Relaxed structures: Cu6Sn5 with Pd on 4 of 12 Cu sites

The cell and atoms relaxed within their starting symmetry. The learned potential PET-MAD chose the sites of any additives.

The crystal (Cu8Pd4Sn10), relaxed in r2SCAN:
{"group": "C2/c", "cell": {"a": 11.297, "b": 7.261, "c": 9.898, "beta": 100.11}, "sites": [["Cu", "4a", 0, 0, 0], ["Cu", "4e", 0, 0.1676, 0.25], ["Cu", "8f", 0.095, 0.4775, 0.2019], ["Pd", "8f", 0.1961, 0.0043, 0.8939], ["Sn", "4e", 0, 0.1964, 0.75], ["Sn", "8f", 0.1052, 0.3362, 0.4719], ["Sn", "8f", 0.2122, 0.1553, 0.1471]]}
